Relaxed structures: amorphous Hf90Mg10 oxide

A learned potential made each cell by melting and quenching, and DFT then relaxed it at 0 K.

A cell of the glass, with its volume free (Hf31Mg4O66), relaxed in r2SCAN+rVV10:
101
Lattice="10.6397 0 0 0 10.6397 0 0 0 10.6397" pbc="T T T"
O 10.195 1.2 0.377
Hf 5.563 5.038 0.359
Hf 10.113 5.192 0.583
Hf 1.024 8.039 0.571
O 1.622 10.211 0.747
O 9.806 9.218 0.759
Hf 5.156 2.011 0.921
Hf 8.411 2.163 0.979
O 6.236 6.944 1.007
Hf 4.257 7.659 1.049
Hf 8.027 8.003 0.998
O 0.89 3.621 1.168
O 4.342 0.155 1.588
O 4.063 5.745 1.87
O 10.56 6.768 1.917
O 7.123 9.473 1.888
Hf 0.133 0.121 1.972
O 6.742 1.485 2.118
O 2.453 7.84 2.104
O 9.13 4.077 2.161
O 6.108 4.257 2.283
O 3.891 2.609 2.437
O 9.468 1.589 2.754
O 8.157 6.972 2.842
O 4.828 8.426 3.04
O 1.346 1.352 3.064
Hf 0.557 3.177 3.13
Mg 3.218 0.803 3.191
Hf 4.195 4.357 3.35
O 10.5 9.296 3.282
Hf 6.11 10.452 3.266
Hf 7.687 4.906 3.47
Mg 6.456 7.564 3.653
Hf 10.107 7.32 3.816
O 2.122 4.158 3.955
Hf 3.148 7.836 4.145
O 2.444 9.743 4.254
Mg 8.737 2.009 4.536
O 9.445 5.588 4.475
O 7.04 9.112 4.537
O 4.606 0.562 4.678
O 6.393 5.935 4.662
O 1.308 7.016 4.665
O 7.145 0.935 4.839
O 3.819 5.918 4.876
O 10.397 3.183 5.026
O 7.811 3.641 4.98
O 5.019 3.55 5.095
Hf 0.508 9.991 5.118
O 9.673 8.544 5.602
O 9.665 0.668 5.701
O 1.661 0.869 5.872
Hf 2.201 5.039 5.901
Hf 7.931 10.029 6.048
Hf 5.744 1.892 6.097
O 3.896 8.379 6.055
Hf 3.327 10.338 6.233
Hf 9.249 4.859 6.316
Hf 5.51 5.219 6.406
O 1.377 9.164 6.644
Hf 0.348 2.114 6.718
O 2.029 3.206 6.719
O 0.489 5.559 6.745
O 4.075 1.455 7.111
O 6.115 10.001 7.057
O 7.442 4.983 7.205
O 3.676 4.959 7.377
Hf 0.419 7.618 7.428
O 9.392 3.257 7.528
O 9.147 6.735 7.498
O 7.168 1.58 7.634
O 5.784 6.976 7.599
O 5.593 3.449 7.655
O 2.29 7.016 7.915
O 8.635 9.919 7.932
O 3.344 9.862 8.222
Hf 4.059 7.937 8.266
Hf 3.611 3.01 8.361
O 0.199 1.17 8.547
Hf 7.569 3.32 8.616
Hf 7.571 6.777 8.665
Hf 6.587 10.335 8.996
O 1.795 3.909 9.084
O 0.24 8.611 9.18
Mg 2.514 5.661 9.338
O 6.846 5.131 9.503
Hf 9.764 10.31 9.484
O 2.636 1.579 9.741
O 7.566 8.564 9.682
O 5.146 0.946 9.81
O 4.282 6.356 9.94
O 5.093 9.029 9.878
Hf 0.887 2.511 10.058
O 9.363 3.507 10.14
O 8.007 0.668 10.164
Hf 3.412 10.375 10.205
O 4.325 3.582 10.299
O 0.97 6.201 10.343
O 2.842 8.328 10.274
O 8.785 6.431 10.43
O 6.815 2.999 10.638
